Relaxed surfaces of BeZnTe2 (Pna21)

Miller indices refer to the conventional cell with roughly a = 7.1 Å, b = 8.3 Å, c = 6.8 Å. A slab's termination, or an adsorbate's site, needn't be the most stable one. Unless it was free, the lattice is the bulk crystal's, which may come from another functional.

A (010) slab (8 Be, 16 Te and 8 Zn atoms), relaxed in r2SCAN+rVV10:
32
Lattice="6.8104 0 0 0 7.1272 0 0 0 28.9234" pbc="T T F"
Te 2.671 4.159 6.969
Te 5.832 6.714 7.181
Zn 0.255 4.534 7.72
Be 3.604 6.174 7.749
Te 2.412 0.524 9.19
Be 6.743 0.52 9.235
Zn 3.366 2.996 9.212
Te 6 2.869 9.41
Te 5.999 6.449 11.251
Te 2.415 4.069 11.441
Be 6.765 4.121 11.376
Zn 3.368 6.521 11.385
Te 5.817 3.058 13.345
Zn 6.776 0.614 13.405
Be 3.364 3.01 13.424
Te 2.593 0.69 13.535
Te 2.593 4.253 15.388
Zn 6.776 4.178 15.518
Be 3.364 6.574 15.499
Te 5.817 6.622 15.579
Te 2.415 0.506 17.482
Be 6.765 0.558 17.547
Zn 3.368 2.958 17.538
Te 5.999 2.885 17.672
Te 6 6.432 19.513
Te 2.412 4.088 19.734
Be 6.743 4.084 19.689
Zn 3.366 6.56 19.712
Zn 0.255 0.971 21.204
Be 3.604 2.61 21.175
Te 5.832 3.151 21.742
Te 2.671 0.596 21.955

A (100) slab (8 Be, 16 Te and 8 Zn atoms), relaxed in r2SCAN+rVV10:
32
Lattice="6.8104 0 0 0 8.2677 0 0 0 26.3113" pbc="T T F"
Te 6.142 7.14 6.956
Te 5.873 3.198 7.13
Be 3.674 3.125 7.846
Zn 3.763 7.227 7.752
Zn 6.666 1.026 8.35
Te 2.401 5.082 8.277
Be 6.69 5.177 8.298
Te 2.559 1.129 8.513
Te 6 5.258 10.67
Zn 3.375 5.157 10.771
Te 5.806 0.934 10.854
Be 3.355 1.03 10.853
Be 6.744 7.225 11.917
Te 2.393 7.32 11.893
Zn 6.76 3.104 11.973
Te 2.579 3.003 12.063
Te 5.984 7.137 14.248
Zn 3.355 7.238 14.339
Be 3.339 3.092 14.395
Te 5.799 3.186 14.418
Zn 6.78 1.023 15.54
Te 2.401 5.068 15.458
Be 6.76 5.164 15.459
Te 2.595 1.124 15.641
Te 5.964 5.263 17.799
Te 5.807 0.948 18.034
Be 3.285 1.044 18.014
Zn 3.261 5.159 17.961
Be 0.269 7.259 18.465
Zn 0.358 3.093 18.56
Te 2.468 7.332 19.181
Te 2.737 3.006 19.355

A (320) slab (20 Be, 40 Te and 20 Zn atoms), relaxed in r2SCAN+rVV10:
80
Lattice="6.8104 0 0 0 28.6073 0 0 0 22.7486" pbc="T T F"
Te 6.054 25.596 6.968
Te 2.408 28.129 6.96
Te 5.81 4.211 7.132
Te 2.408 6.459 7.082
Te 6.044 18.232 7.076
Te 2.641 21.119 7.126
Te 5.811 11.149 7.236
Te 2.65 13.742 7.245
Zn 3.642 18.834 7.711
Zn 0.242 20.485 7.732
Zn 3.634 26.003 7.695
Be 0.229 27.609 7.698
Be 3.571 4.55 7.808
Be 0.167 6.159 7.77
Be 3.587 11.662 7.83
Zn 0.192 13.332 7.812
Zn 3.33 0.509 9.2
Zn 3.329 7.634 9.237
Te 5.974 7.759 9.228
Te 2.385 10.113 9.176
Be 6.722 10.115 9.24
Te 2.389 17.142 9.244
Be 6.731 17.308 9.224
Te 5.983 0.461 9.276
Zn 6.738 3.014 9.264
Be 3.33 14.869 9.299
Te 5.792 15.038 9.342
Be 3.328 22.04 9.273
Zn 6.745 24.513 9.254
Te 2.574 3.055 9.375
Te 5.799 22.042 9.389
Te 2.573 24.383 9.434
Te 5.979 18.518 11.241
Te 2.395 20.916 11.245
Te 5.975 11.168 11.347
Zn 3.337 11.285 11.344
Zn 3.34 18.459 11.314
Be 6.74 20.857 11.308
Te 2.396 27.872 11.345
Be 6.741 27.982 11.343
Be 3.335 4.134 11.441
Zn 6.745 6.532 11.435
Zn 6.742 13.705 11.405
Te 2.57 13.822 11.401
Be 3.336 25.615 11.406
Te 5.801 25.726 11.404
Te 5.8 4.074 11.503
Te 2.574 6.473 11.507
Te 5.978 0.608 13.315
Te 2.394 2.949 13.36
Te 2.387 9.952 13.406
Be 6.735 10.121 13.45
Te 5.979 21.935 13.374
Zn 3.34 0.478 13.495
Be 6.733 2.951 13.476
Be 3.326 7.683 13.524
Te 5.795 7.848 13.505
Be 3.317 14.876 13.508
Te 2.569 17.231 13.521
Zn 6.734 17.357 13.512
Zn 3.333 21.977 13.484
Te 2.578 24.529 13.472
Zn 6.735 24.481 13.549
Te 5.791 14.877 13.573
Zn 3.598 11.658 14.936
Be 0.182 13.328 14.918
Be 0.165 20.441 14.94
Zn 3.647 4.506 15.017
Zn 0.237 6.157 15.037
Be 3.572 18.831 14.978
Be 3.634 25.989 15.051
Zn 0.228 27.595 15.054
Te 6.055 11.248 15.503
Te 2.405 13.842 15.513
Te 6.047 3.871 15.623
Te 2.405 20.779 15.617
Te 2.638 6.758 15.672
Te 5.813 18.532 15.667
Te 5.813 25.469 15.789
Te 2.648 28.002 15.78

A (110) slab (8 Be, 16 Te and 8 Zn atoms), relaxed in r2SCAN+rVV10 with the first 12 atoms held:
32
Lattice="6.8104 0 0 0 10.9157 0 0 0 24.1438" pbc="T T F"
Be 3.397 2.696 10.306
Te 5.851 2.81 10.28
Te 2.446 8.929 11.047
Be 6.802 8.886 11.156
Te 6.037 6.589 11.498
Zn 3.409 6.552 11.616
Zn 0.004 1.897 12.547
Te 2.632 2.019 12.528
Te 6.037 10.333 12.975
Zn 3.409 10.455 12.956
Zn 0.004 5.8 13.887
Te 2.632 5.764 14.005
Te 2.713 8.401 6.988
Te 6.101 5.527 7.458
Zn 0.332 7.843 7.692
Zn 3.707 6.262 7.986
Te 2.765 1.204 8.461
Be 3.333 9.792 8.912
Zn 0.331 0.969 9.029
Te 5.839 9.665 9.026
Be 6.785 5.024 9.744
Te 2.449 4.892 9.81
Be 3.378 3.441 14.404
Te 5.854 3.423 14.466
Be 3.717 7.53 15.15
Be 6.744 9.587 15.223
Te 2.444 9.525 15.261
Te 5.937 7.377 15.8
Be 0.261 2.159 16.07
Zn 3.703 0.573 16.403
Te 2.475 2.802 16.569
Te 6.144 0.223 17.027

A (210) slab (16 Be, 32 Te and 16 Zn atoms), relaxed in r2SCAN+rVV10 with the first 24 atoms held:
64
Lattice="6.8104 0 0 0 18.006 0 0 0 26.7445" pbc="T T F"
Be 3.397 13.967 11.216
Te 5.851 13.893 11.307
Zn 0.004 16.332 11.477
Te 2.632 16.262 11.579
Te 6.037 2.924 11.966
Zn 3.409 3.046 11.984
Zn 0.004 5.418 12.301
Te 2.632 5.539 12.32
Te 6.037 10.208 12.707
Zn 3.409 10.138 12.808
Te 2.446 12.576 12.978
Be 6.802 12.502 13.069
Be 3.397 17.265 13.675
Te 5.851 17.382 13.684
Te 2.446 1.495 13.874
Be 6.802 1.612 13.883
Be 3.397 6.374 14.489
Te 5.851 6.301 14.58
Zn 0.004 8.739 14.75
Te 2.632 8.669 14.851
Te 6.037 13.337 15.238
Zn 3.409 13.459 15.257
Zn 0.004 15.831 15.574
Te 2.632 15.953 15.592
Te 5.886 14.487 6.996
Te 2.474 16.745 7.186
Be 3.655 14.775 7.681
Be 0.234 16.356 7.834
Te 5.872 3.384 7.877
Te 2.713 5.955 8.178
Be 3.648 3.823 8.528
Te 6.153 10.442 8.521
Zn 0.253 5.489 8.694
Zn 6.706 12.955 8.976
Te 2.589 13.129 9.044
Zn 3.759 10.821 9.212
Te 6.034 17.8 9.442
Zn 3.389 17.672 9.46
Te 2.448 2.134 9.696
Be 6.785 2.126 9.747
Be 3.395 6.82 10.353
Te 5.857 7.001 10.414
Te 2.449 9.075 10.592
Be 6.792 9.28 10.551
Te 6.027 2.641 15.967
Zn 3.383 2.459 16.146
Te 2.453 4.951 16.252
Be 6.794 4.948 16.401
Be 3.389 9.625 17
Te 5.857 9.79 16.974
Te 2.449 11.887 17.141
Be 6.797 12.049 17.205
Zn 0.351 0.93 17.535
Be 3.314 16.854 17.804
Te 5.831 16.742 17.888
Zn 3.703 6.289 18.092
Te 2.742 1.164 18.299
Zn 0.294 7.938 18.312
Te 6.104 5.601 18.641
Zn 3.66 13.405 18.853
Te 2.698 8.448 19.018
Be 0.259 15.051 19.022
Te 6.117 12.928 19.375
Te 2.473 15.508 19.665

A (120) slab (12 Be, 24 Te and 12 Zn atoms), relaxed in r2SCAN+rVV10:
48
Lattice="6.8104 0 0 0 16.4785 0 0 0 22.861" pbc="T T F"
Te 2.45 16.461 6.937
Te 2.708 4.268 7.029
Te 2.46 12.204 7.13
Te 2.717 8.248 7.215
Zn 0.338 4.095 7.838
Be 0.258 12.358 7.833
Be 0.308 16.419 7.811
Zn 0.296 8.271 7.871
Zn 3.243 2.054 8.322
Zn 3.236 14.389 8.329
Te 5.953 14.402 8.308
Be 3.279 6.2 8.409
Be 3.271 10.3 8.411
Te 5.786 10.428 8.379
Te 5.948 1.905 8.516
Te 5.785 6.17 8.596
Te 2.386 6.137 10.704
Te 2.387 1.922 10.837
Te 2.573 10.4 10.773
Be 6.738 2.015 10.867
Be 6.739 6.116 10.871
Zn 6.753 10.289 10.871
Te 2.574 14.43 10.909
Zn 6.753 14.431 10.875
Be 3.332 0.002 11.994
Te 5.792 0.095 12.024
Zn 3.348 4.065 11.986
Te 5.98 4.065 11.952
Zn 3.348 8.207 11.99
Be 3.334 12.38 11.99
Te 5.978 8.095 12.088
Te 5.792 12.359 12.157
Te 2.542 0.112 14.345
Te 2.38 12.326 14.265
Zn 6.641 4.106 14.532
Te 2.381 8.067 14.482
Be 6.676 8.196 14.45
Be 6.684 12.296 14.452
Zn 6.648 16.442 14.539
Te 2.548 4.094 14.553
Be 3.663 6.138 15.028
Zn 3.701 10.225 14.99
Zn 3.743 14.401 15.023
Be 3.713 2.076 15.05
Te 6.122 10.247 15.646
Te 5.865 6.291 15.731
Te 6.113 14.227 15.832
Te 5.855 2.035 15.924

A (210) slab (32 Be, 64 Te and 32 Zn atoms), relaxed in r2SCAN+rVV10:
128
Lattice="6.8104 0 0 0 36.012 0 0 0 27.5581" pbc="T T F"
Te 5.835 32.489 6.997
Te 2.424 34.74 7.186
Be 3.605 32.773 7.692
Be 0.185 34.355 7.841
Te 5.83 3.381 7.851
Te 5.83 21.377 7.881
Te 2.669 5.956 8.162
Te 2.662 23.955 8.176
Be 3.607 3.822 8.509
Te 6.061 10.441 8.533
Be 3.616 21.829 8.526
Te 6.103 28.446 8.511
Zn 0.211 5.483 8.683
Zn 0.203 23.482 8.697
Te 2.655 13.289 8.919
Zn 6.663 30.955 8.969
Te 2.542 31.138 9.071
Zn 3.658 10.951 9.245
Te 6.095 17.698 9.247
Zn 3.714 28.83 9.222
Zn 3.348 35.682 9.449
Zn 0.255 12.596 9.472
Te 5.991 35.793 9.456
Te 2.377 20.13 9.65
Te 2.407 2.134 9.683
Be 6.744 2.116 9.716
Be 6.674 20.016 9.728
Zn 3.709 17.938 10.031
Be 3.352 6.839 10.329
Be 3.348 24.832 10.342
Te 5.814 6.993 10.408
Te 5.807 25.012 10.404
Be 6.753 9.259 10.548
Be 6.748 27.289 10.54
Te 2.411 9.096 10.582
Te 2.404 27.086 10.605
Be 3.345 13.935 11.16
Te 5.813 13.927 11.319
Te 5.797 31.89 11.302
Be 3.341 31.981 11.257
Zn 6.745 16.415 11.404
Zn 6.759 34.323 11.516
Te 2.576 16.237 11.615
Te 2.579 34.278 11.575
Te 5.993 2.927 11.922
Te 5.982 20.911 11.936
Zn 3.361 3.039 11.985
Zn 3.351 21.045 11.973
Zn 6.767 5.425 12.308
Te 2.59 5.546 12.286
Zn 6.75 23.416 12.286
Te 2.575 23.541 12.295
Te 5.994 10.218 12.695
Te 5.989 28.225 12.692
Zn 3.359 10.126 12.824
Zn 3.358 28.138 12.838
Te 2.405 12.579 12.976
Te 2.388 30.583 13.002
Be 6.753 12.52 13.093
Be 6.74 30.521 13.082
Be 3.35 17.249 13.714
Te 5.805 17.374 13.679
Be 3.334 35.272 13.681
Te 5.792 35.397 13.7
Be 6.756 1.628 13.844
Te 2.4 1.503 13.879
Te 2.387 19.492 13.858
Be 6.739 19.617 13.877
Be 3.348 6.357 14.465
Be 3.335 24.367 14.476
Te 5.81 6.298 14.582
Te 5.793 24.306 14.556
Zn 6.764 8.751 14.734
Zn 6.763 26.75 14.721
Te 2.588 8.659 14.863
Te 2.584 26.664 14.867
Zn 3.362 13.452 15.25
Te 5.995 13.331 15.272
Te 5.981 31.348 15.264
Zn 3.345 31.473 15.272
Zn 6.766 15.838 15.573
Te 2.587 15.95 15.636
Zn 6.756 33.844 15.585
Te 2.577 33.978 15.622
Te 5.981 2.64 15.943
Zn 3.354 20.566 16.042
Te 5.984 20.61 15.983
Zn 3.34 2.461 16.154
Te 2.408 4.95 16.239
Be 6.746 22.907 16.301
Te 2.392 22.999 16.256
Be 6.75 4.942 16.398
Be 3.348 9.618 17.011
Te 5.817 9.781 16.976
Be 3.342 27.6 17.018
Te 5.809 27.803 16.953
Te 2.409 11.884 17.15
Be 6.757 12.038 17.229
Te 2.402 29.877 17.154
Be 6.753 30.057 17.217
Zn 0.304 0.939 17.527
Be 3.339 16.761 17.842
Be 3.268 34.873 17.83
Te 5.813 16.743 17.875
Te 5.782 34.759 17.908
Zn 3.66 6.281 18.086
Te 2.586 19.095 18.102
Zn 6.753 19.206 18.11
Te 2.69 1.179 18.311
Zn 0.253 7.926 18.313
Zn 0.309 26.059 18.336
Te 5.948 23.751 18.487
Te 6.06 5.588 18.639
Zn 3.258 23.934 18.589
Zn 3.617 13.394 18.875
Zn 3.608 31.407 18.861
Te 2.656 8.436 19.025
Be 0.202 15.055 19.049
Te 2.698 26.443 19.047
Be 0.211 33.06 19.032
Te 6.074 12.921 19.396
Te 6.067 30.934 19.383
Te 2.424 15.496 19.707
Be 3.59 20.534 19.717
Te 2.424 33.512 19.677
Be 0.2 22.116 19.866
Te 5.83 20.149 20.372
Te 2.43 22.4 20.561

A (110) slab (16 Be, 32 Te and 16 Zn atoms), relaxed in r2SCAN+rVV10:
64
Lattice="6.8104 0 0 0 21.8313 0 0 0 25.5029" pbc="T T F"
Te 2.658 19.298 6.974
Te 6.044 16.453 7.459
Zn 0.276 18.771 7.699
Zn 3.642 17.164 7.988
Te 2.704 1.174 8.428
Te 2.65 12.086 8.444
Te 5.81 9.534 8.936
Be 3.273 20.69 8.896
Te 5.779 20.588 9.041
Zn 0.283 0.974 9.057
Zn 0.195 11.785 9.088
Be 3.586 10.158 9.421
Te 2.435 4.91 9.601
Be 6.735 15.934 9.734
Te 2.393 15.793 9.815
Be 3.253 2.704 10.245
Te 5.772 2.84 10.252
Be 3.333 13.567 10.255
Te 5.794 13.736 10.286
Be 0.238 4.844 10.371
Te 2.388 8.89 11.039
Te 2.384 19.851 11.03
Be 6.72 8.903 11.102
Be 6.736 19.796 11.174
Zn 3.338 6.443 11.478
Te 5.972 17.494 11.492
Te 5.986 6.597 11.561
Zn 3.336 17.472 11.625
Te 2.57 2.036 12.52
Te 2.562 12.93 12.515
Zn 6.751 1.906 12.555
Zn 6.734 12.807 12.574
Zn 3.346 10.447 12.948
Zn 3.328 21.377 12.929
Te 5.976 10.316 12.983
Te 5.967 21.254 12.988
Te 2.581 5.755 13.942
Zn 6.741 16.712 13.878
Zn 6.743 5.91 14.024
Te 2.567 16.69 14.011
Be 3.331 14.388 14.329
Be 3.315 3.449 14.401
Te 5.793 3.462 14.464
Te 5.789 14.333 14.473
Be 3.643 7.509 15.132
Te 2.388 20.448 15.217
Be 6.738 20.617 15.248
Te 2.367 9.512 15.251
Be 6.658 9.648 15.258
Te 5.798 18.391 15.688
Be 3.33 18.25 15.769
Te 5.84 7.443 15.902
Be 0.181 2.194 16.082
Zn 3.6 0.567 16.415
Zn 3.689 11.379 16.446
Te 2.374 13.596 16.462
Te 2.404 2.819 16.567
Be 6.678 13.493 16.607
Te 6.055 0.267 17.059
Te 6.109 11.178 17.075
Zn 0.237 17.019 17.515
Zn 3.681 15.413 17.804
Te 2.639 17.73 18.044
Te 6.063 14.886 18.529
